Relaxed surfaces of TiCu2Ga (Fm-3m)

Miller indices refer to the conventional cell with roughly a = 6.0 Å. A slab's termination, or an adsorbate's site, needn't be the most stable one. Unless it was free, the lattice is the bulk crystal's, which may come from another functional.

A (110) slab (8 Cu, 4 Ga and 4 Ti atoms), relaxed in RPBE:
16
Lattice="4.3048 0 0 0 6.088 0 0 0 21.1573" pbc="T T F"
Cu 2.152 1.477 7.214
Cu 2.152 4.611 7.214
Ti 0 0 7.436
Ga 0 3.044 7.354
Ti 2.152 3.044 9.367
Ga 2.152 0 9.456
Cu 0 1.502 9.604
Cu 0 4.586 9.604
Cu 2.152 1.542 11.553
Cu 2.152 4.546 11.553
Ga 0 3.044 11.701
Ti 0 0 11.79
Ti 2.152 3.044 13.721
Ga 2.152 0 13.803
Cu 0 1.567 13.943
Cu 0 4.521 13.943

A (110) slab with Cl added as an adsorbate (1 Cl, 16 Cu, 8 Ga and 8 Ti atoms), relaxed in RPBE with the first 16 atoms held:
33
Lattice="4.3048 6.088 0 -4.3048 6.088 0 0 0 21.1573" pbc="T T F"
Cu -2.152 4.611 5.964
Cu 2.152 4.611 5.964
Cu -2.152 7.565 5.964
Cu 2.152 7.565 5.964
Ga 0 3.044 6.104
Ga 0 9.132 6.104
Ti 0 0 6.186
Ti 0 6.088 6.186
Ti -2.152 3.044 8.117
Ti 2.152 3.044 8.117
Ga -2.152 6.088 8.206
Ga 2.152 6.088 8.206
Cu 0 1.502 8.354
Cu 0 4.586 8.354
Cu 0 7.59 8.354
Cu 0 10.674 8.354
Cu -2.121 4.528 10.269
Cu 2.12 4.528 10.268
Ga 0 3.072 10.406
Cu -2.203 7.679 10.37
Cu 2.202 7.68 10.368
Ga -0.001 9.134 10.434
Ti 0 6.103 10.493
Ti -0.001 12.096 10.592
Ga -2.114 6.055 12.463
Ga 2.11 6.057 12.461
Ti -1.892 9.342 12.535
Ti 1.891 9.338 12.536
Cu 0 1.813 12.579
Cu -0.001 4.464 12.663
Cu -0.003 7.332 12.659
Cu -0.002 11.396 13.151
Cl 0 9.173 14.316

A (110) slab with Cl added as an adsorbate (1 Cl, 16 Cu, 8 Ga and 8 Ti atoms), relaxed in RPBE with the first 16 atoms held:
33
Lattice="4.3048 6.088 0 -4.3048 6.088 0 0 0 21.1573" pbc="T T F"
Cu -2.152 4.611 5.964
Cu 2.152 4.611 5.964
Cu -2.152 7.565 5.964
Cu 2.152 7.565 5.964
Ga 0 3.044 6.104
Ga 0 9.132 6.104
Ti 0 0 6.186
Ti 0 6.088 6.186
Ti -2.152 3.044 8.117
Ti 2.152 3.044 8.117
Ga -2.152 6.088 8.206
Ga 2.152 6.088 8.206
Cu 0 1.502 8.354
Cu 0 4.586 8.354
Cu 0 7.59 8.354
Cu 0 10.674 8.354
Cu -2.152 4.527 10.263
Cu 2.152 7.649 10.263
Cu 2.152 4.503 10.412
Cu -2.152 7.673 10.412
Ti 0 0 10.494
Ga 0.007 3.044 10.451
Ti 0 6.088 10.494
Ga -0.007 9.132 10.451
Ti -2.152 3.044 12.426
Ga -2.152 5.975 12.507
Ga 2.152 6.201 12.507
Cu 0.025 1.525 12.615
Cu 0.025 4.563 12.615
Cu -0.025 7.612 12.615
Cu -0.025 10.651 12.615
Ti 2.152 3.044 12.873
Cl 2.152 3.044 15.095

A (110) slab with OH added as an adsorbate (16 Cu, 8 Ga, 1 H, 1 O and 8 Ti atoms), relaxed in RPBE with the first 16 atoms held:
34
Lattice="4.3048 6.088 0 -4.3048 6.088 0 0 0 21.1573" pbc="T T F"
Cu -2.152 4.611 5.964
Cu 2.152 4.611 5.964
Cu -2.152 7.565 5.964
Cu 2.152 7.565 5.964
Ga 0 3.044 6.104
Ga 0 9.132 6.104
Ti 0 0 6.186
Ti 0 6.088 6.186
Ti -2.152 3.044 8.117
Ti 2.152 3.044 8.117
Ga -2.152 6.088 8.206
Ga 2.152 6.088 8.206
Cu 0 1.502 8.354
Cu 0 4.586 8.354
Cu 0 7.59 8.354
Cu 0 10.674 8.354
Cu -2.152 4.533 10.263
Cu 2.152 7.643 10.263
Ga 0.007 3.044 10.446
Cu 2.152 4.5 10.428
Cu -2.152 7.675 10.428
Ga -0.007 9.132 10.446
Ti 0 0 10.484
Ti 0 6.088 10.484
Ti -2.152 3.044 12.419
Ga -2.152 5.968 12.516
Ga 2.152 6.208 12.516
Cu 0.026 1.526 12.6
Cu 0.025 4.564 12.6
Cu -0.026 7.614 12.6
Cu -0.025 10.652 12.6
Ti 2.152 3.047 12.953
O 2.152 3.068 14.739
H 2.152 3.159 15.698

A (110) slab with OH added as an adsorbate (16 Cu, 8 Ga, 1 H, 1 O and 8 Ti atoms), relaxed in RPBE with the first 16 atoms held:
34
Lattice="4.3048 6.088 0 -4.3048 6.088 0 0 0 21.1573" pbc="T T F"
Cu -2.152 4.611 5.964
Cu 2.152 4.611 5.964
Cu -2.152 7.565 5.964
Cu 2.152 7.565 5.964
Ga 0 3.044 6.104
Ga 0 9.132 6.104
Ti 0 0 6.186
Ti 0 6.088 6.186
Ti -2.152 3.044 8.117
Ti 2.152 3.044 8.117
Ga -2.152 6.088 8.206
Ga 2.152 6.088 8.206
Cu 0 1.502 8.354
Cu 0 4.586 8.354
Cu 0 7.59 8.354
Cu 0 10.674 8.354
Cu -2.126 7.646 10.276
Cu 2.126 7.646 10.276
Ga 0 3.037 10.398
Cu -2.19 4.49 10.401
Cu 2.19 4.49 10.401
Ga 0 9.106 10.41
Ti 0 6.097 10.466
Ti 0 0.073 10.59
Ti -1.781 2.795 12.549
Ti 1.781 2.795 12.549
Ga -2.097 6.125 12.491
Ga 2.097 6.125 12.491
Cu 0 4.851 12.592
Cu 0 10.311 12.591
Cu 0 7.717 12.686
Cu 0 0.628 13.201
O 0 2.999 13.783
H 0 3.135 14.747

A (110) slab with OH added as an adsorbate (16 Cu, 8 Ga, 1 H, 1 O and 8 Ti atoms), relaxed in RPBE with the first 16 atoms held:
34
Lattice="4.3048 6.088 0 -4.3048 6.088 0 0 0 21.1573" pbc="T T F"
Cu -2.152 4.611 5.964
Cu 2.152 4.611 5.964
Cu -2.152 7.565 5.964
Cu 2.152 7.565 5.964
Ga 0 3.044 6.104
Ga 0 9.132 6.104
Ti 0 0 6.186
Ti 0 6.088 6.186
Ti -2.152 3.044 8.117
Ti 2.152 3.044 8.117
Ga -2.152 6.088 8.206
Ga 2.152 6.088 8.206
Cu 0 1.502 8.354
Cu 0 4.586 8.354
Cu 0 7.59 8.354
Cu 0 10.674 8.354
Cu -2.222 4.521 10.319
Cu 2.22 4.522 10.319
Cu -2.084 7.654 10.319
Cu 2.083 7.655 10.319
Ga -0.001 3.044 10.378
Ga -0.001 9.132 10.404
Ti -0.001 0.084 10.554
Ti -0.001 6.004 10.554
Ti -1.73 3.044 12.515
Ti 1.731 3.044 12.515
Ga -2.153 6.089 12.466
Ga 2.152 6.087 12.466
Cu 0.001 7.831 12.602
Cu 0.001 10.433 12.602
Cu -0.001 0.861 13.067
Cu -0.001 5.227 13.067
O 0.001 3.044 13.805
H 0.001 3.044 14.779

A (110) slab (16 Cu, 8 Ga and 8 Ti atoms), relaxed in RPBE with the first 16 atoms held:
32
Lattice="4.3048 6.088 0 -4.3048 6.088 0 0 0 21.1573" pbc="T T F"
Cu -2.152 4.611 5.964
Cu 2.152 4.611 5.964
Cu -2.152 7.565 5.964
Cu 2.152 7.565 5.964
Ga 0 3.044 6.104
Ga 0 9.132 6.104
Ti 0 0 6.186
Ti 0 6.088 6.186
Ti -2.152 3.044 8.117
Ti 2.152 3.044 8.117
Ga -2.152 6.088 8.206
Ga 2.152 6.088 8.206
Cu 0 1.502 8.354
Cu 0 4.586 8.354
Cu 0 7.59 8.354
Cu 0 10.674 8.354
Cu -2.152 4.547 10.302
Cu 2.152 4.547 10.302
Cu -2.152 7.629 10.302
Cu 2.152 7.629 10.303
Ti 0 0 10.534
Ga 0 3.044 10.452
Ti 0 6.088 10.534
Ga 0 9.132 10.452
Ti -2.152 3.044 12.465
Ti 2.152 3.044 12.463
Ga -2.152 6.087 12.565
Ga 2.152 6.089 12.565
Cu 0.001 1.563 12.698
Cu 0.001 4.525 12.699
Cu -0.001 7.651 12.698
Cu -0.001 10.613 12.699
